Relaxed point defects in TaAsO5 (P41212)

Each is one defect in a periodic cell, named by the atoms that it adds and removes. Nearby atoms may have rearranged, and its site needn't be the most stable one. Unless it was free, the lattice is the bulk crystal's, which may come from another functional.

One O vacancy (As12O59Ta12), relaxed in r2SCAN:
83
Lattice="0 9.2616 5.092 -9.2616 0 5.092 -9.2616 -18.5232 10.184" pbc="T T T"
O -2.156 0.422 1.776
Ta -3.752 -5.634 3.788
O -2.284 -1.651 3.804
O -7.084 -0.348 4.281
O -2.399 5.042 4.646
O -5.02 -5.004 5.103
O -6.976 -2.972 5.146
O -3.007 2.306 5.127
O -4.208 -2.431 5.575
O -1.539 7.013 6.308
O -6.936 -7.649 6.422
Ta -5.534 -3.696 6.368
O -8.797 -0.251 6.407
Ta -5.6 5.522 6.415
O -6.831 -4.997 7.196
O -6.784 4.207 7.153
As -6.654 2.46 7.399
O -4.226 5.002 7.644
As -6.625 -6.599 7.679
O -6.158 -2.287 7.69
Ta -10.158 -0.915 7.666
O -6.237 6.973 7.671
O -5.03 2.428 8.103
O -8.832 -11.473 8.425
O -8.813 -2.177 8.395
As -7.237 -11.25 8.936
O -9.591 -8.896 8.904
As -7.22 -1.969 8.936
O -9.634 0.393 8.936
O -7.583 2.313 8.881
As -7.275 7.287 8.935
O -7.626 -6.896 8.988
O -7.023 -9.647 9.439
O -7.018 -0.358 9.398
O -11.677 -4.304 9.714
As -11.918 -11.926 10.098
Ta -8.268 1.026 10.134
Ta -8.332 -8.334 10.186
O -12.347 -7.025 10.204
O -6.967 -3.003 10.226
As -11.872 -2.703 10.167
O -13.498 -11.698 10.644
O -9.63 -16.251 10.942
O -9.682 -7.099 10.985
O -9.618 2.233 10.975
O -10.869 -11.687 11.405
As -11.288 -7.334 11.449
O -10.83 -2.363 11.435
O -8.845 -0.373 11.434
As -11.219 -16.488 11.504
O -8.902 -9.689 11.455
As -11.214 1.993 11.48
O -11.486 -8.955 11.911
O -11.433 0.383 11.941
Ta -10.244 -10.324 12.624
O -13.464 -13.519 12.717
O -13.486 -4.284 12.727
Ta -10.121 -0.948 12.654
O -11.462 -15.458 12.786
O -15.444 -11.56 12.769
O -11.568 -6.341 12.763
O -11.507 3.014 12.767
O -14.197 -16.119 13.206
O -14.285 -6.864 13.239
Ta -12.914 -14.8 14.041
O -11.621 -10.883 13.971
O -9.724 -8.863 13.952
Ta -12.96 -5.601 14.008
O -11.58 -1.593 13.977
O -16.741 -16.164 14.205
O -11.668 -4.27 14.75
Ta -17.744 -17.608 15.137
O -14.259 -14.261 15.259
O -16.233 -12.291 15.304
As -11.915 -11.87 15.295
O -12.288 -6.944 15.346
O -14.279 -5.015 15.276
O -13.502 -11.673 15.8
Ta -14.808 -3.711 16.57
O -16.256 -7.692 16.688
O -16.066 -5.037 17.402
As -15.819 -6.635 17.898
O -18.154 -11.45 18.647
